Relaxed structures: Fm-3m PbF2(111) on P-3m1 HfS2(0001)

3 cells of PbF2(111) on 4 of HfS2(0001), with [11-2] along [11-20]; the film is strained by +0.6% and +0.6% in the plane and −0.6% along its normal. The learned potential PET-MAD placed the film on the substrate, for up to three pairs of terminations. DFT then relaxed up to 6 Å on each side of the interface, with the rest of the substrate held and the rest of the film rigid, and the same atoms of each slab alone.

The interface (36 F, 16 Hf, 18 Pb and 32 S atoms), relaxed in r2SCAN+rVV10:
102
Lattice="7.2596 0 0 -3.6298 6.287 0 0 0 56" pbc="T T F"
S 1.813 1.04 7.285
S 5.443 1.04 7.285
S -0.002 4.183 7.285
S 3.628 4.183 7.285
Hf 1.81 3.13 8.72
Hf 5.439 3.13 8.72
Hf -0.005 6.273 8.72
Hf 3.624 6.273 8.72
S -0.003 2.088 10.155
S 3.626 2.088 10.155
S -1.818 5.232 10.155
S 1.812 5.232 10.155
S 1.815 1.048 13.166
S 5.445 1.048 13.166
S 0 4.191 13.166
S 3.63 4.191 13.166
Hf 0 0 14.602
Hf 3.63 0 14.602
Hf -1.815 3.143 14.602
Hf 1.815 3.143 14.602
S 0 2.096 16.038
S 3.63 2.096 16.038
S -1.815 5.239 16.038
S 1.815 5.239 16.038
S 1.815 1.048 19.051
S 5.445 1.048 19.051
S 0 4.191 19.051
S 3.63 4.191 19.051
Hf 0 0 20.487
Hf 3.63 0 20.487
Hf -1.815 3.143 20.487
Hf 1.815 3.143 20.487
S 0 2.096 21.923
S 3.63 2.096 21.923
S -1.815 5.239 21.923
S 1.815 5.239 21.923
S 1.81 1.066 24.923
S 5.434 1.066 24.922
S -0.007 4.205 24.924
S 3.621 4.202 24.924
Hf -0.008 0.016 26.353
Hf 3.624 0.012 26.361
Hf -1.822 3.162 26.362
Hf 1.803 3.158 26.364
S -0.017 2.108 27.802
S 3.623 2.11 27.803
S 1.812 5.248 27.796
S -1.821 5.264 27.794
F 4.995 0.115 30.613
F 1.41 2.173 30.589
F -2.269 4.232 30.637
Pb 0.166 0.082 31.178
Pb 3.792 2.171 31.203
Pb 0.169 4.265 31.174
F 2.57 0.055 32.078
F -0.995 2.171 32.078
F 2.557 4.296 32.077
F 0.165 0.071 33.597
F 3.799 2.173 33.645
F 0.163 4.269 33.593
Pb 2.584 0.073 34.514
Pb -1.04 2.172 34.514
Pb 2.584 4.269 34.513
F 5.005 0.076 35.361
F 1.376 2.171 35.361
F -2.254 4.267 35.361
F 2.586 0.076 37.068
F -1.044 2.172 37.068
F 2.586 4.267 37.068
Pb 5.007 0.075 37.909
Pb 1.377 2.171 37.909
Pb -2.252 4.266 37.909
F 0.166 0.076 38.744
F 3.795 2.171 38.744
F 0.165 4.267 38.744
F 5.005 0.076 40.451
F 1.376 2.172 40.451
F -2.254 4.267 40.451
Pb 0.168 0.075 41.292
Pb 3.797 2.171 41.292
Pb 0.168 4.266 41.292
F 2.585 0.076 42.128
F -1.044 2.171 42.128
F 2.585 4.267 42.128
F 0.166 0.076 43.835
F 3.796 2.172 43.835
F 0.166 4.267 43.835
Pb 2.584 0.077 44.693
Pb -1.046 2.173 44.693
Pb 2.584 4.269 44.693
F 5.005 0.076 45.613
F 1.376 2.172 45.613
F -2.254 4.268 45.613
F 2.586 0.08 47.142
F -1.044 2.175 47.142
F 2.586 4.271 47.142
Pb 5.002 0.078 48.058
Pb 1.372 2.174 48.058
Pb -2.258 4.269 48.058
F 0.167 0.084 48.689
F 3.796 2.179 48.689
F 0.167 4.275 48.689

The strained slab of Fm-3m PbF2(111) alone (36 F and 18 Pb atoms), relaxed in r2SCAN+rVV10:
54
Lattice="7.2596 0 0 -3.6298 6.287 0 0 0 32" pbc="T T F"
F 5.005 0.078 6.956
F 1.375 2.173 6.955
F -2.255 4.269 6.955
Pb 0.164 0.076 7.574
Pb 3.794 2.172 7.572
Pb 0.164 4.268 7.573
F 2.585 0.078 8.47
F -1.045 2.173 8.47
F 2.586 4.269 8.47
F 0.164 0.076 9.997
F 3.794 2.171 9.996
F 0.164 4.267 9.997
Pb 2.584 0.076 10.914
Pb -1.046 2.171 10.914
Pb 2.584 4.267 10.914
F 5.005 0.075 11.761
F 1.375 2.171 11.761
F -2.255 4.266 11.761
F 2.585 0.075 13.469
F -1.045 2.171 13.469
F 2.585 4.267 13.469
Pb 5.006 0.074 14.309
Pb 1.377 2.17 14.309
Pb -2.253 4.266 14.309
F 0.165 0.075 15.145
F 3.795 2.171 15.145
F 0.165 4.266 15.145
F 5.005 0.075 16.852
F 1.375 2.171 16.852
F -2.255 4.267 16.852
Pb 0.167 0.074 17.693
Pb 3.797 2.17 17.693
Pb 0.167 4.266 17.693
F 2.585 0.075 18.528
F -1.045 2.171 18.528
F 2.585 4.266 18.528
F 0.165 0.075 20.235
F 3.795 2.171 20.235
F 0.165 4.267 20.235
Pb 2.583 0.076 21.093
Pb -1.047 2.172 21.093
Pb 2.583 4.268 21.093
F 5.005 0.075 22.014
F 1.375 2.171 22.014
F -2.255 4.267 22.014
F 2.585 0.079 23.542
F -1.045 2.175 23.542
F 2.585 4.27 23.542
Pb 5.001 0.077 24.459
Pb 1.371 2.173 24.459
Pb -2.259 4.269 24.459
F 0.166 0.083 25.089
F 3.796 2.179 25.089
F 0.166 4.274 25.089
